Relaxed structures: In0.25Al0.125Ga0.625As/Al0.375Ga0.625As on GaAs(001)

Each layer is strained to the substrate's lattice, and an alloy is one quasirandom cell.

A superlattice of the two layers (Al13As48Ga28In7), relaxed in r2SCAN:
96
Lattice="7.9917 0 0 0 7.9917 0 0 0 34.5824" pbc="T T T"
Ga 0.02 4.023 0.724
Al 3.971 4.019 0.762
In 0.03 7.975 0.765
In 3.965 7.972 0.769
As 6.011 4.094 2.117
As 1.974 3.997 2.218
As 5.996 7.893 2.337
As 1.994 0.008 2.443
Al 1.969 2.058 3.744
In 6.022 2.06 3.726
Ga 1.978 5.94 3.739
Ga 6.023 5.931 3.73
As 4.004 5.885 5.105
As 3.903 2.11 5.185
As 0.001 5.975 5.204
As 0.09 2.005 5.288
Ga 3.986 4.016 6.649
In 3.988 7.974 6.646
Ga 0.012 4.008 6.658
Ga 0.013 7.972 6.672
As 5.994 4.001 8.048
As 2 4.014 8.063
As 6.083 0.002 8.176
As 1.913 7.986 8.193
Ga 6.011 2.049 9.527
Ga 1.983 2.052 9.525
Ga 6.012 5.95 9.525
Ga 1.984 5.951 9.523
As 3.995 2.093 10.924
As 0.014 5.89 10.937
As 3.986 5.904 10.9
As 0.003 2.109 10.96
Al 3.977 4.015 12.43
In 3.971 7.98 12.444
Ga 0.017 4.016 12.472
In 0.026 7.981 12.454
As 5.981 4.084 13.835
As 2.011 3.991 13.924
As 5.992 7.894 14.024
As 2.001 0.007 14.118
Al 1.999 2.043 15.441
In 5.993 2.045 15.436
Ga 2 5.947 15.428
Ga 5.992 5.939 15.428
As 0 5.964 16.85
As 0.097 2.019 16.947
As 3.901 2.023 16.948
As 3.995 5.963 16.855
Ga 0.016 4.018 18.328
Ga 3.98 4.018 18.333
Al 0.014 7.966 18.278
Ga 3.979 7.967 18.283
As 5.994 3.996 19.718
As 1.994 7.968 19.719
As 5.995 7.987 19.683
As 1.997 4.013 19.755
Al 1.999 1.988 21.124
Al 5.991 1.989 21.116
Ga 5.991 5.997 21.119
Ga 1.999 5.997 21.159
As 3.997 1.993 22.534
As 7.988 1.993 22.532
As 4.004 5.999 22.553
As 7.981 5.997 22.552
Al 7.988 3.99 23.947
Al 3.998 0.006 23.959
Al 7.988 0.004 23.954
Ga 3.998 3.994 23.957
As 5.994 0 25.36
As 1.995 3.995 25.364
As 5.996 3.994 25.368
As 1.996 7.991 25.356
Ga 1.998 1.993 26.775
Ga 5.992 1.993 26.775
Ga 1.998 5.997 26.776
Ga 5.992 5.997 26.776
As 3.997 1.985 28.183
As 7.989 1.983 28.185
As 3.996 6.005 28.186
As 7.99 6.005 28.188
Ga 3.998 0 29.619
Ga 3.999 3.994 29.566
Ga 7.988 3.993 29.567
Al 7.988 7.99 29.62
As 1.996 0.009 31.033
As 5.994 0.003 31.049
As 1.999 3.975 30.96
As 5.991 3.983 30.978
Al 2.003 2.025 32.431
Al 5.987 2.025 32.441
Ga 2.002 5.955 32.375
Ga 5.988 5.957 32.414
As 0.004 2.085 33.828
As 3.99 2.097 33.847
As 0.021 5.915 33.786
As 3.973 5.899 33.803
